Relaxed structures: Fm-3m RbCl(110) on Ia-3 La2O3(110)

6 cells of RbCl(110) on 2 of La2O3(110), with [1-1-1] along [001]; the film is strained by −0.1% and −0.1% in the plane and +0.2% along its normal. The learned potential PET-MAD placed the film on the substrate, for up to three pairs of terminations. DFT then relaxed up to 6 Å on each side of the interface, with the rest of the substrate held and the rest of the film rigid, and the same atoms of each slab alone.

The strained slab of Fm-3m RbCl(110) alone (48 Cl and 48 Rb atoms), relaxed in r2SCAN+rVV10:
96
Lattice="6.5441 9.2548 0 -13.0883 9.2548 0 0 0 30.24" pbc="T T F"
Cl 0.502 3.487 7.057
Rb -4.954 5.016 7.09
Rb -0.6 6.568 7.088
Cl -6.036 8.107 7.057
Rb 3.772 8.101 7.088
Rb -11.503 9.657 7.09
Cl -1.679 9.658 7.055
Rb -7.133 11.191 7.089
Cl 2.689 11.189 7.057
Rb -2.779 12.738 7.086
Cl -8.219 14.276 7.056
Cl -3.862 15.827 7.055
Rb -1.681 2.709 9.282
Rb 2.682 4.255 9.281
Cl -2.776 5.795 9.284
Rb -8.225 7.34 9.276
Cl 1.585 7.34 9.277
Rb -3.857 8.881 9.283
Cl 5.953 8.88 9.281
Cl -9.318 10.426 9.277
Rb 0.501 10.425 9.28
Cl -4.953 11.966 9.282
Cl -0.594 13.51 9.278
Rb -6.042 15.05 9.284
Cl 0.499 3.484 11.645
Rb -4.954 5.027 11.645
Rb -0.591 6.569 11.645
Cl -6.045 8.112 11.645
Rb 3.771 8.112 11.645
Rb -11.498 9.654 11.645
Cl -1.682 9.654 11.645
Rb -7.135 11.196 11.645
Cl 2.681 11.196 11.645
Rb -2.773 12.739 11.645
Cl -8.226 14.281 11.645
Cl -3.863 15.824 11.645
Rb -1.682 2.713 13.966
Rb 2.681 4.255 13.966
Cl -2.773 5.798 13.966
Rb -8.226 7.34 13.966
Cl 1.59 7.34 13.966
Rb -3.863 8.883 13.966
Cl 5.953 8.883 13.966
Cl -9.317 10.425 13.966
Rb 0.499 10.425 13.966
Cl -4.954 11.968 13.966
Cl -0.591 13.51 13.966
Rb -6.045 15.053 13.966
Cl 0.499 3.484 16.288
Rb -4.954 5.027 16.288
Rb -0.591 6.569 16.288
Cl -6.045 8.112 16.288
Rb 3.771 8.112 16.288
Rb -11.498 9.654 16.288
Cl -1.682 9.654 16.288
Rb -7.135 11.196 16.288
Cl 2.681 11.196 16.288
Rb -2.773 12.739 16.288
Cl -8.226 14.281 16.288
Cl -3.863 15.824 16.288
Rb -1.682 2.713 18.609
Rb 2.681 4.255 18.609
Cl -2.773 5.798 18.609
Rb -8.226 7.34 18.609
Cl 1.59 7.34 18.609
Rb -3.863 8.883 18.609
Cl 5.953 8.883 18.609
Cl -9.317 10.425 18.609
Rb 0.499 10.425 18.609
Cl -4.954 11.968 18.609
Cl -0.591 13.51 18.609
Rb -6.045 15.053 18.609
Cl 0.499 3.489 20.988
Rb -4.955 5.034 20.957
Rb -0.592 6.576 20.957
Cl -6.045 8.116 20.988
Rb 3.771 8.119 20.957
Rb -11.499 9.661 20.957
Cl -1.682 9.659 20.988
Rb -7.136 11.204 20.957
Cl 2.68 11.201 20.988
Rb -2.773 12.746 20.957
Cl -8.226 14.286 20.988
Cl -3.864 15.829 20.988
Rb -1.683 2.709 23.178
Rb 2.679 4.252 23.178
Cl -2.768 5.798 23.185
Rb -8.228 7.337 23.178
Cl 1.595 7.34 23.185
Rb -3.865 8.879 23.178
Cl 5.957 8.883 23.185
Cl -9.312 10.425 23.185
Rb 0.498 10.422 23.178
Cl -4.95 11.967 23.185
Cl -0.587 13.51 23.185
Rb -6.046 15.049 23.178

The interface (48 Cl, 80 La, 120 O and 48 Rb atoms), relaxed in r2SCAN+rVV10:
296
Lattice="6.5441 9.2548 0 -13.0883 9.2548 0 0 0 50.4" pbc="T T F"
O 0.89 4.561 6.718
O -2.382 13.815 6.718
La -8.377 9.527 6.774
La 1.439 9.527 6.774
O -8.988 11.761 6.786
O 0.828 11.761 6.786
O -2.701 6.402 6.918
O -5.974 15.656 6.918
La 1.665 2.4 7.006
La -4.869 6.988 6.979
O -7.165 7.501 6.998
O 2.652 7.501 6.998
La -1.607 11.655 7.006
La -8.14 16.243 6.979
La -1.365 4.477 7.165
La -4.638 13.732 7.165
O -0.659 2.122 7.255
O -10.521 9.3 7.33
O -0.705 9.3 7.33
O -3.931 11.377 7.255
La -8 5.77 8.495
La 1.816 5.771 8.495
O -5.491 5.663 8.702
O -4.188 8.332 8.661
O 5.628 8.331 8.661
O -7.461 10.192 8.748
O 2.355 10.192 8.748
O -8.764 14.918 8.702
La -1.796 7.83 8.785
La -5.069 17.084 8.785
La -8.335 12.527 8.881
La 1.481 12.527 8.881
O 2.262 3.368 9.026
O -2.686 3.611 8.977
O -0.551 5.779 8.978
O -1.01 12.623 9.026
O -5.958 12.866 8.977
O -3.823 15.034 8.978
La -1.785 1.32 9.092
La -5.057 10.575 9.092
O -7.58 6.903 10.641
O 2.236 6.903 10.641
O -10.604 9.168 10.576
O -0.788 9.168 10.576
La -5.093 7.082 10.673
La 4.723 7.082 10.673
O -0.532 2.456 10.799
O -3.804 11.711 10.799
La -1.616 4.638 10.879
O -2.722 6.813 10.929
La -8.191 9.261 10.879
La 1.626 9.261 10.879
La -4.888 13.893 10.879
O -5.994 16.067 10.929
La -11.262 11.44 11.089
La -1.446 11.44 11.089
O -8.776 11.613 11.089
O 1.04 11.613 11.089
O -5.745 9.308 11.172
O 4.071 9.308 11.172
La -11.266 7.966 12.63
La -1.45 7.966 12.63
O -2.721 3.458 12.701
O -5.503 5.945 12.716
O -5.993 12.713 12.701
O -8.775 15.2 12.716
O -0.551 5.642 12.791
O -3.823 14.896 12.791
La -1.45 1.42 12.859
O 2.231 3.675 12.927
La -7.994 6.048 12.859
La 1.822 6.048 12.859
La -4.722 10.675 12.859
O -1.041 12.929 12.927
O -8.921 8.362 13.001
O 0.895 8.362 13.001
O -12.193 10.156 13.016
O -2.377 10.156 13.016
La -5.095 3.602 13.087
La -8.367 12.857 13.087
La -1.823 4.759 14.634
O -5.649 9.246 14.562
O 4.167 9.246 14.562
La -5.095 14.014 14.634
O -2.488 7.166 14.652
O -5.76 16.421 14.652
O -9.032 11.274 14.773
O 0.784 11.274 14.773
La 1.636 2.314 14.863
La -4.908 6.941 14.863
La 4.908 6.941 14.863
La -1.636 11.569 14.863
O -0.784 2.609 14.952
O -4.056 11.863 14.952
O -7.328 6.716 15.073
O 2.488 6.716 15.073
La -7.994 9.123 15.091
La 1.822 9.123 15.091
O -4.167 4.636 15.163
O -7.439 13.891 15.163
La -1.45 1.025 16.638
La -4.722 10.28 16.638
O 2.377 3.726 16.709
O -0.895 5.52 16.723
O -0.895 12.981 16.709
O -4.167 14.775 16.723
O -12.047 10.208 16.798
O -2.231 10.208 16.798
La -1.822 7.834 16.866
O -9.265 8.241 16.934
O 0.551 8.241 16.934
La -8.367 12.462 16.866
La 1.45 12.462 16.866
La -5.095 17.089 16.866
O -4.313 7.937 17.009
O 5.503 7.937 17.009
O -7.095 10.424 17.024
O 2.721 10.424 17.024
La -8.367 5.916 17.095
La 1.45 5.916 17.095
La 1.45 2.446 18.642
O -4.056 4.558 18.57
La -1.822 11.7 18.642
O -7.328 13.812 18.57
O -1.041 2.271 18.659
O -4.313 11.525 18.659
O -7.095 7.071 18.78
O 2.721 7.071 18.78
La -1.636 4.627 18.87
La -8.18 9.255 18.87
La 1.636 9.255 18.87
La -4.908 13.882 18.87
O -9.265 11.438 18.959
O 0.551 11.438 18.959
La -4.722 6.809 19.098
O -2.231 6.984 19.081
La -7.994 16.064 19.098
O -5.503 16.239 19.081
O 0.784 4.697 19.17
O -2.488 13.952 19.17
La -4.707 3.338 20.646
La -7.985 12.626 20.641
O -9.29 8.09 20.726
O 0.541 8.072 20.692
O -12.018 10.53 20.745
O -2.256 10.588 20.736
La -7.993 6.048 20.846
O -7.095 10.266 20.803
O 2.754 10.261 20.792
La -1.434 1.454 20.889
La 1.844 6.041 20.867
O -4.309 8.3 20.907
O 5.529 8.343 20.921
La -4.74 10.675 20.891
O -2.336 3.779 21.032
O -5.666 5.497 20.993
La -1.842 8.26 21.04
O -8.912 14.841 21.025
O -5.638 13.014 21.066
La -5.111 17.453 21.105
La 1.462 9.358 22.629
O -9.004 11.774 22.614
O 0.736 11.755 22.617
O -2.386 13.886 22.591
O 1.002 4.576 22.653
La -8.344 9.37 22.671
O -2.436 6.71 22.778
La -4.902 6.861 22.91
O -7.3 7.233 22.918
La -11.409 11.513 22.914
La -1.679 11.585 22.915
O -5.843 15.909 22.897
La 4.816 7.129 22.952
O 2.409 7.199 22.974
O -0.753 2.136 23.136
La -1.43 4.58 23.137
O -0.9 9.292 23.196
O -4.122 11.323 23.164
O -10.713 9.197 23.334
La -4.75 13.706 23.261
O -4.093 8.463 24.42
O -8.832 14.734 24.403
O 2.627 10.128 24.498
La -1.417 14.872 24.531
O -2.866 3.609 24.594
O -5.572 5.4 24.645
La 1.864 5.497 24.584
O -7.374 10.258 24.644
La -1.854 7.946 24.698
La -8.282 12.572 24.711
O 5.712 8.577 24.85
La 1.386 12.373 24.776
La -5.17 16.986 24.818
O -1.065 12.618 24.941
O -3.737 15.174 24.899
La -1.879 1.521 25.049
O -0.408 6.16 24.97
O -10.664 12.453 24.954
La -5.176 10.373 25.052
O -5.842 12.662 25.15
Rb -11.071 10.673 27.031
Rb 3.841 7.957 27.137
Rb -3.766 13.506 27.149
Cl -2.409 9.472 27.28
Cl -0.441 3.108 27.369
Rb -5.261 5.453 27.5
Cl -6.471 8.346 27.513
Cl 2.248 11.447 27.554
Cl -8.889 14.005 27.624
Rb -1.017 6.147 27.694
Rb -7.47 11.228 27.848
Cl -4.656 16.743 27.775
Rb -0.119 10.577 29.541
Cl 1.155 7.469 29.628
Cl -1.151 13.732 29.624
Rb -8.74 7.53 29.812
Rb -4.325 9.028 29.839
Cl 5.352 8.98 29.834
Cl -5.338 12.184 29.81
Rb -6.625 15.249 29.816
Rb -2.251 2.726 29.911
Rb 2.088 4.391 29.901
Cl -3.262 5.924 29.921
Cl -9.779 10.645 29.924
Cl -0.028 3.645 32.131
Rb -5.481 5.188 32.131
Rb -1.119 6.73 32.131
Cl -6.572 8.273 32.131
Rb 3.244 8.273 32.131
Rb -12.026 9.815 32.131
Cl -2.209 9.815 32.131
Rb -7.663 11.357 32.131
Cl 2.153 11.357 32.131
Rb -3.3 12.9 32.131
Cl -8.754 14.443 32.131
Cl -4.391 15.985 32.131
Rb -2.209 2.874 34.452
Rb 2.153 4.416 34.452
Cl -3.3 5.959 34.452
Rb -8.753 7.501 34.452
Cl 1.063 7.501 34.452
Rb -4.391 9.044 34.452
Cl 5.425 9.044 34.452
Cl -9.844 10.586 34.452
Rb -0.028 10.586 34.452
Cl -5.481 12.129 34.452
Cl -1.119 13.671 34.452
Rb -6.572 15.214 34.452
Cl -0.028 3.645 36.774
Rb -5.481 5.188 36.774
Rb -1.119 6.73 36.774
Cl -6.572 8.273 36.774
Rb 3.244 8.273 36.774
Rb -12.026 9.815 36.774
Cl -2.209 9.815 36.774
Rb -7.663 11.357 36.774
Cl 2.153 11.357 36.774
Rb -3.3 12.9 36.774
Cl -8.754 14.443 36.774
Cl -4.391 15.985 36.774
Rb -2.209 2.874 39.095
Rb 2.153 4.416 39.095
Cl -3.3 5.959 39.095
Rb -8.753 7.501 39.095
Cl 1.063 7.501 39.095
Rb -4.391 9.044 39.095
Cl 5.425 9.044 39.095
Cl -9.844 10.586 39.095
Rb -0.028 10.586 39.095
Cl -5.481 12.129 39.095
Cl -1.119 13.671 39.095
Rb -6.572 15.214 39.095
Rb -5.482 5.195 41.443
Rb -1.119 6.737 41.443
Rb 3.243 8.28 41.443
Rb -12.026 9.822 41.443
Rb -7.663 11.365 41.443
Rb -3.301 12.907 41.443
Cl -0.028 3.65 41.474
Cl -6.572 8.277 41.474
Cl -2.21 9.82 41.474
Cl 2.153 11.362 41.474
Cl -8.754 14.447 41.474
Cl -4.391 15.99 41.474
Rb -2.211 2.87 43.664
Rb 2.152 4.413 43.664
Cl -3.296 5.959 43.671
Rb -8.755 7.498 43.664
Cl 1.067 7.501 43.671
Rb -4.392 9.04 43.664
Cl 5.43 9.043 43.671
Cl -9.84 10.586 43.671
Rb -0.029 10.583 43.664
Cl -5.477 12.129 43.671
Cl -1.114 13.671 43.671
Rb -6.574 15.21 43.664
